Relaxed crystal structures

K4W2OCl10 (I4/mmm), relaxed in r2SCAN+U+rVV10:
{"group": "I4/mmm", "cell": {"a": 7.071, "c": 17.48}, "sites": [["K", "4c", 0, 0.5, 0], ["K", "4d", 0, 0.5, 0.25], ["W", "4e", 0, 0, 0.1072], ["O", "2a", 0, 0, 0], ["Cl", "4e", 0, 0, 0.2452], ["Cl", "16m", 0.2429, 0.2429, 0.1127]]}

WOCl4 (I4), relaxed in r2SCAN+U+rVV10:
{"group": "I4", "cell": {"a": 8.454, "c": 3.891}, "sites": [["W", "2a", 0, 0, 0], ["O", "2a", 0, 0, 0.4456], ["Cl", "8c", 0.2602, 0.0701, 0.9276]]}

WO2Cl2 (Pmc21), relaxed in r2SCAN+U+rVV10:
{"group": "Pmc2_1", "cell": {"a": 14.035, "b": 3.86, "c": 7.612}, "sites": [["W", "2a", 0, 0.0548, 0.022], ["O", "2a", 0, 0.5086, 1.0057], ["O", "2a", 0, 0.0067, 0.2538], ["Cl", "4c", 0.1618, 0.9863, 0.99], ["W", "2b", 0.5, 0.5549, 0.2709], ["O", "2b", 0.5, 0.0087, 0.2546], ["O", "2b", 0.5, 0.5067, 0.5027], ["Cl", "4c", 0.3382, 0.4865, 0.2389]]}

WOCl2 (C2/m), relaxed in r2SCAN+U+rVV10:
{"group": "C2/m", "cell": {"a": 12.296, "b": 3.805, "c": 7.085, "beta": 106.81}, "sites": [["W", "4i", -0.0004, 0, 0.2416], ["O", "4i", 0.4994, 0, 0.2411], ["Cl", "4i", 0.1503, 0, 0.0764], ["Cl", "4i", 0.141, 0, 0.5699]]}

WMoO2Cl4 (C2/m), relaxed in r2SCAN+U+rVV10:
{"group": "C2/m", "cell": {"a": 5.235, "b": 11.78, "c": 5.234, "beta": 94.53}, "sites": [["W", "2a", 0, 0, 0], ["Mo", "2d", 0.5, 0, 0.5], ["O", "4i", 0.237, 0, 0.765], ["Cl", "8j", 0.246, 0.1463, 0.248]]}

AlWO2Cl4 (C2/m), relaxed in r2SCAN+U+rVV10:
{"group": "C2/m", "cell": {"a": 5.031, "b": 11.819, "c": 5.031, "beta": 91.59}, "sites": [["W", "2a", 0, 0, 0], ["Al", "2d", 0.5, 0, 0.5], ["O", "4i", 0.2521, 0, 0.7474], ["Cl", "8j", 0.2548, 0.1404, 0.2541]]}

Al2NbWO4Cl8 (C2/m), relaxed in r2SCAN+U+rVV10:
{"group": "C2/m", "cell": {"a": 5.036, "b": 11.912, "c": 10.071, "beta": 91.65}, "sites": [["W", "2a", 0, 0, 0], ["Nb", "2c", 0, 0, 0.5], ["Al", "4i", 0.5007, 0, 0.7515], ["O", "4i", 0.249, 0, 0.8723], ["O", "4i", 0.2598, 0, 0.3729], ["Cl", "8j", 0.2569, 0.1395, 0.1252], ["Cl", "8j", 0.2499, 0.1421, 0.6278]]}

Al2WMoO4Cl8 (C2/m), relaxed in r2SCAN+U+rVV10:
{"group": "C2/m", "cell": {"a": 5.028, "b": 11.828, "c": 10.055, "beta": 91.66}, "sites": [["W", "2a", 0, 0, 0], ["Mo", "2c", 0, 0, 0.5], ["Al", "4i", 0.4984, 0, 0.7495], ["O", "4i", 0.253, 0, 0.8743], ["O", "4i", 0.2487, 0, 0.3742], ["Cl", "8j", 0.2538, 0.1402, 0.128], ["Cl", "8j", 0.2587, 0.1404, 0.6273]]}

AlWO2Cl4 (C2/m), relaxed in r2SCAN:
{"group": "C2/m", "cell": {"a": 5.034, "b": 12.421, "c": 5.034, "beta": 91.69}, "sites": [["W", "2a", 0, 0, 0], ["Al", "2d", 0.5, 0, 0.5], ["O", "4i", 0.252, 0, 0.7478], ["Cl", "8j", 0.2532, 0.1335, 0.2529]]}

CrWO2Cl4 (C2/m), relaxed in r2SCAN+U+rVV10:
{"group": "C2/m", "cell": {"a": 5.125, "b": 11.609, "c": 5.124, "beta": 92.91}, "sites": [["W", "2a", 0, 0, 0], ["Cr", "2d", 0.5, 0, 0.5], ["O", "4i", 0.243, 0, 0.7551], ["Cl", "8j", 0.2575, 0.1421, 0.2555]]}

AlWO2Cl4 (C2/m), relaxed in r2SCAN+U+rVV10:
{"group": "C2/m", "cell": {"a": 12.565, "b": 3.437, "c": 7.258, "beta": 107.89}, "sites": [["W", "2a", 0, 0, 0], ["Al", "2c", 0, 0, 0.5], ["O", "4i", -0.0012, 0, 0.2483], ["Cl", "4i", 0.6463, 0, 0.0805], ["Cl", "4i", 0.6356, 0, 0.57]]}

AlWO2Cl4 (Cmcm), relaxed in r2SCAN+U+rVV10:
{"group": "Cmcm", "cell": {"a": 7.094, "b": 15.892, "c": 7.197}, "sites": [["W", "4a", 0, 0, 0], ["Al", "4c", 0, 0.1872, 0.25], ["O", "8f", 0, 0.1098, 0.0666], ["Cl", "8g", 0.2304, 0.9725, 0.25], ["Cl", "8g", 0.2563, 0.2527, 0.25]]}
